Relaxed point defects in MgHgSi2As4 (I-4)

Each is one defect in a periodic cell, named by the atoms that it adds and removes. Nearby atoms may have rearranged, and its site needn't be the most stable one. Unless it was free, the lattice is the bulk crystal's, which may come from another functional.

One interstitial Ar atom (ArAs24Hg6Mg6Si12), loosely relaxed in r2SCAN:
49
Lattice="-8.8508 2.9503 -5.4391 -2.9503 8.8508 5.4391 2.9503 8.8508 -5.4391" pbc="T T T"
Hg -6.575 9.208 -7.171
As -4.352 10.528 -6.773
As -7.347 13.021 -6.846
As -7.788 6.95 -6.372
Mg -8.615 14.814 -5.58
Si -5.894 5.865 -5.485
Mg -2.924 8.785 -5.496
Si -0.036 11.74 -5.478
Si -5.831 11.84 -5.477
Mg -8.846 20.539 -5.416
As -7.113 4.324 -4.167
As -4.62 7.356 -4.179
As -4.581 13.3 -4.154
As -1.314 10.292 -4.129
As -7.104 10.354 -4.144
As -6.913 16.328 -4.135
As 1.193 7.397 -4.023
Si -5.868 2.864 -2.827
Hg -8.81 5.872 -2.808
Si -5.852 8.837 -2.836
Si -0.059 8.88 -2.757
Hg -8.976 11.82 -2.794
Si -0.058 14.727 -2.755
Si -5.828 14.774 -2.84
Hg -3.021 17.635 -2.801
Hg -2.96 5.849 -2.729
Hg -2.982 11.773 -2.746
As -7.278 7.575 -1.488
As -7.394 13.556 -1.512
As -4.466 4.125 -1.383
As -1.496 7.604 -1.371
As -10.333 10.048 -1.382
As -4.487 10.095 -1.378
As -1.478 13.467 -1.407
As -1.528 1.538 -1.32
As -4.433 15.952 -1.347
Mg -5.926 11.893 -0.166
Mg -5.884 5.879 -0.109
Si -8.704 8.835 -0.132
Si -3.022 8.816 -0.054
Si -2.97 14.72 -0.008
Mg -0.169 6.034 0.18
As -1.751 10.332 1.188
As -7.498 10.372 1.201
As -1.779 4.396 1.337
As -4.236 7.309 1.275
As -4.257 13.196 1.314
Ar -0.921 13.209 1.641
Si -3.09 11.659 2.728

One interstitial Ar atom (ArAs24Hg6Mg6Si12, charge +2), loosely relaxed in r2SCAN:
49
Lattice="-8.8508 2.9503 -5.4391 -2.9503 8.8508 5.4391 2.9503 8.8508 -5.4391" pbc="T T T"
Hg -6.011 8.833 -8.119
As -7.527 7.075 -6.818
As -4.391 10.538 -6.827
As -7.428 13.023 -6.782
Mg -7.919 15.543 -6.412
Si -5.96 5.894 -5.518
Si -5.88 11.805 -5.531
Mg -3.002 8.853 -5.446
Mg 2.886 8.869 -5.391
Si -0.147 11.883 -5.295
As -7.147 10.238 -4.281
As -7.132 4.375 -4.162
As -4.682 7.35 -4.179
As -4.684 13.328 -4.168
As 1.213 7.398 -4.113
As -1.355 10.299 -4.069
As -7.051 16.381 -4.1
Hg -2.989 5.841 -2.807
Si -5.917 8.834 -2.846
Si -0.031 8.86 -2.763
Hg -2.992 11.884 -2.759
Si -5.94 14.766 -2.81
Si -5.888 3.028 -2.68
Hg -8.654 5.789 -2.651
Hg -8.607 11.542 -2.582
Hg -3.297 17.855 -2.394
As -4.53 10.141 -1.468
As -1.46 7.534 -1.429
As -7.402 13.531 -1.436
As -1.468 13.577 -1.411
As -7.33 7.689 -1.327
As -4.546 15.914 -1.269
As -4.496 4.335 -1.233
As -10.338 10.143 -1.23
As -1.634 1.736 -1.111
Si -3.04 8.81 -0.312
Mg -5.888 11.889 -0.13
Mg -0.105 5.824 -0.007
Si -2.941 14.734 0.007
Mg -5.944 6.047 0.077
Si -8.734 8.989 0.079
Ar -0.633 11.494 1.038
As -4.21 13.195 1.277
As -7.499 10.535 1.351
As -1.759 4.46 1.489
As -4.16 7.698 1.516
As -2.475 9.547 1.832
Si -2.972 6.029 2.73
Si -3.227 11.693 2.797

One interstitial Ar atom (ArAs24Hg6Mg6Si12, charge +4), relaxed in r2SCAN:
49
Lattice="-8.8508 2.9503 -5.4391 -2.9503 8.8508 5.4391 2.9503 8.8508 -5.4391" pbc="T T T"
Si -2.946 11.724 -8.166
As -7.363 13.089 -6.829
Hg -5.835 8.863 -6.741
As -7.54 7.001 -6.58
As -4.211 10.769 -6.402
Si -6 11.919 -5.373
Si -5.973 5.746 -5.337
Mg -3.016 8.774 -5.236
As 0.778 7.984 -4.574
As -6.743 15.571 -4.566
As -0.843 9.862 -4.39
As -4.99 13.765 -4.269
As -4.689 7.259 -4.064
As -7.162 10.336 -4.094
Ar -9.05 17.516 -4.147
As -7.223 4.271 -4.037
Hg -8.794 5.938 -2.788
Si -5.898 8.821 -2.823
Hg -2.943 5.79 -2.693
Hg -8.929 11.779 -2.714
Si 0.066 8.751 -2.502
Si -6.113 14.804 -2.459
Hg -3.177 11.952 -2.435
As -1.352 1.707 -1.551
As -1.575 13.682 -1.518
As -4.601 16.207 -1.46
As -7.247 7.561 -1.422
As -10.344 9.988 -1.389
As -4.493 10.063 -1.389
As -4.43 4.096 -1.331
As -1.47 7.501 -1.315
As -7.443 13.375 -1.22
Mg -0.158 11.801 -0.304
Si -3.183 14.9 -0.18
Si -2.817 2.874 -0.148
Mg -5.789 5.891 -0.068
Si -8.767 8.743 -0.13
Si -2.887 8.888 -0.073
Mg -0.069 5.887 0.127
Mg -5.901 11.74 0.068
As -4.168 7.406 1.217
As -1.614 10.38 1.238
As -4.184 13.315 1.236
As -1.744 4.357 1.328
As -7.686 10.281 1.278
Hg -5.872 8.894 2.523
Si -2.885 11.856 2.547
Si -2.946 5.93 2.554
Mg -2.852 8.892 5.241

One interstitial Ar atom (ArAs24Hg6Mg6Si12, charge -2), loosely relaxed in r2SCAN:
49
Lattice="-8.8508 2.9503 -5.4391 -2.9503 8.8508 5.4391 2.9503 8.8508 -5.4391" pbc="T T T"
Mg -5.831 11.791 -10.816
Hg -5.744 14.592 -8.145
As -4.45 10.424 -7.139
Hg -7.097 9.431 -6.957
As -7.406 12.998 -6.84
As -8.029 6.618 -6.166
Mg -2.997 8.866 -5.693
Si -5.916 11.587 -5.626
Si -5.892 5.935 -5.49
Si 0.012 11.724 -5.469
Mg -8.655 14.829 -5.533
Mg -8.928 8.946 -5.087
As -4.644 13.212 -4.318
As -4.575 7.422 -4.207
As 1.154 7.469 -4.195
As -1.381 10.298 -4.199
As -6.9 16.322 -4.197
As -6.951 4.314 -4.127
As -7.11 10.458 -3.866
Ar -9.707 16.265 -3.531
Si -5.829 14.708 -2.963
Si -5.724 2.854 -2.76
Hg -2.855 5.948 -2.757
Si -5.813 8.851 -2.811
Si -0.09 8.88 -2.833
Hg -2.983 11.866 -2.829
Hg -3.056 17.595 -2.84
Si -0.032 14.693 -2.74
Hg -9.13 11.942 -2.61
As -7.198 7.552 -1.454
As -7.398 13.605 -1.517
As -1.566 1.473 -1.365
As -4.317 4.171 -1.396
As -4.404 10.09 -1.387
As -1.482 13.481 -1.364
As -4.484 15.91 -1.436
As -1.413 7.592 -1.3
As -10.343 10.024 -1.329
Mg -5.885 11.899 -0.273
Mg -5.826 5.815 -0.079
Si -8.644 8.834 -0.146
Si -2.974 8.82 -0.056
Si -2.99 14.772 -0.058
As -7.426 10.395 1.141
As -1.764 10.391 1.199
As -4.183 7.294 1.285
As -4.26 13.225 1.252
As -1.726 4.323 1.434
Si -3.138 11.675 2.723

One interstitial Ar atom (ArAs24Hg6Mg6Si12, charge -1, atomic moments summing to 0.5 μB), loosely relaxed in r2SCAN:
49
Lattice="-8.8508 2.9503 -5.4391 -2.9503 8.8508 5.4391 2.9503 8.8508 -5.4391" pbc="T T T"
Hg -7.058 9.359 -7.035
As -4.456 10.425 -7.025
As -7.38 13.008 -6.839
As -7.936 6.778 -6.242
Mg -2.972 8.834 -5.641
Si -5.828 11.723 -5.573
Si -5.887 5.898 -5.495
Si -0.015 11.728 -5.47
Mg -8.626 14.825 -5.542
Mg -8.792 20.569 -5.39
Mg -9.016 8.996 -5.13
As -4.585 7.392 -4.209
As -1.366 10.291 -4.178
As -4.579 13.251 -4.249
As -6.87 16.323 -4.193
As -7.021 4.314 -4.149
As 1.157 7.438 -4.126
As -7.093 10.415 -4.03
Ar -9.678 16.209 -3.607
Si -5.813 14.731 -2.924
Si -5.808 2.839 -2.79
Si -5.818 8.854 -2.843
Si -0.084 8.89 -2.805
Hg -2.966 11.819 -2.771
Hg -3.035 17.609 -2.797
Hg -8.744 5.796 -2.749
Hg -2.92 5.907 -2.726
Hg -9.044 11.894 -2.717
Si -0.045 14.708 -2.738
As -7.216 7.567 -1.494
As -7.386 13.581 -1.526
As -4.392 4.133 -1.396
As -10.314 10.034 -1.368
As -4.454 10.104 -1.382
As -1.47 13.472 -1.359
As -4.459 15.91 -1.394
As -1.54 1.496 -1.325
As -1.465 7.613 -1.332
Si -8.64 8.837 -0.155
Mg -5.903 11.91 -0.202
Mg -5.832 5.856 -0.108
Si -3.007 8.831 -0.05
Si -2.985 14.733 -0.025
As -7.448 10.38 1.18
As -1.758 10.374 1.192
As -4.206 7.306 1.29
As -4.255 13.213 1.309
As -1.756 4.349 1.399
Si -3.114 11.66 2.738

One interstitial Ar atom (ArAs24Hg6Mg6Si12, charge +1, atomic moments summing to 0.5 μB), loosely relaxed in r2SCAN:
49
Lattice="-8.8508 2.9503 -5.4391 -2.9503 8.8508 5.4391 2.9503 8.8508 -5.4391" pbc="T T T"
Hg -5.981 8.885 -8.174
As -7.475 7.19 -6.767
As -4.385 10.536 -6.821
As -7.39 13.024 -6.802
Mg -7.941 15.535 -6.432
Si -5.937 5.947 -5.483
Mg -2.972 8.838 -5.477
Si -5.891 11.785 -5.507
Mg -3.093 14.727 -5.474
Si -0.192 11.862 -5.321
As -7.135 4.356 -4.225
As -7.134 10.257 -4.195
As -4.644 7.386 -4.127
As 1.224 7.45 -4.144
As -4.699 13.268 -4.121
As -7.049 16.354 -4.119
As -1.378 10.291 -4.046
Si -5.876 8.859 -2.772
Si -5.913 14.779 -2.8
Si -5.896 2.982 -2.741
Hg -8.666 5.782 -2.723
Hg -2.921 5.932 -2.711
Si -0.034 8.865 -2.734
Hg -3.012 11.827 -2.659
Hg -8.668 11.65 -2.605
Hg -3.059 17.768 -2.64
As -7.345 7.654 -1.366
As -7.386 13.579 -1.401
As -1.481 13.57 -1.397
As -4.506 4.287 -1.324
As -1.454 7.624 -1.284
As -10.357 10.09 -1.295
As -4.52 10.14 -1.313
As -4.478 15.974 -1.334
As -1.651 1.788 -1.174
Mg -5.903 11.933 -0.064
Si -3.072 8.817 -0.032
Si -8.753 8.946 0.024
Si -2.943 14.766 -0.001
Mg -0.1 5.855 0.073
Ar -0.634 11.473 0.938
As -4.358 7.35 1.28
As -7.523 10.48 1.304
As -4.198 13.262 1.321
As -1.8 4.428 1.465
As -2.481 9.627 2.132
Si -3.048 6.005 2.667
Si -3.143 11.806 2.848
Mg -3.022 8.889 5.319

One interstitial Ar atom (ArAs24Hg6Mg6Si12, charge +3, atomic moments summing to 0.5 μB), loosely relaxed in r2SCAN:
49
Lattice="-8.8508 2.9503 -5.4391 -2.9503 8.8508 5.4391 2.9503 8.8508 -5.4391" pbc="T T T"
Hg -6.01 8.835 -8.105
As -7.531 7.072 -6.833
As -4.382 10.551 -6.83
As -7.423 13.031 -6.769
Mg -7.917 15.548 -6.416
Si -5.958 5.895 -5.523
Si -5.889 11.798 -5.51
Mg -2.998 8.854 -5.435
Mg 2.893 8.875 -5.396
Si -0.138 11.89 -5.298
As -7.169 10.228 -4.287
As -7.135 4.38 -4.168
As -4.684 7.351 -4.186
As 1.215 7.414 -4.109
As -1.335 10.304 -4.053
As -4.695 13.335 -4.139
As -7.042 16.388 -4.088
Si -5.939 8.815 -2.859
Hg -3.002 5.82 -2.828
Si -5.945 14.772 -2.778
Si -5.878 3.04 -2.692
Si -0.021 8.857 -2.74
Hg -2.995 11.868 -2.727
Hg -8.649 5.782 -2.649
Hg -8.626 11.548 -2.599
Hg -3.296 17.855 -2.4
As -4.555 10.13 -1.485
As -1.47 7.524 -1.45
As -7.41 13.522 -1.432
As -1.462 13.599 -1.424
As -7.335 7.676 -1.317
As -4.538 15.926 -1.256
As -4.498 4.342 -1.228
As -10.347 10.14 -1.23
As -1.636 1.73 -1.116
Si -3.033 8.811 -0.33
Mg -5.892 11.89 -0.133
Mg -0.12 5.814 -0.026
Si -2.945 14.736 0.021
Mg -5.939 6.048 0.099
Si -8.73 8.996 0.068
Ar -0.606 11.491 1.053
As -4.209 13.188 1.276
As -7.493 10.531 1.351
As -1.747 4.451 1.492
As -4.16 7.711 1.505
As -2.467 9.547 1.815
Si -2.958 6.038 2.703
Si -3.228 11.684 2.789
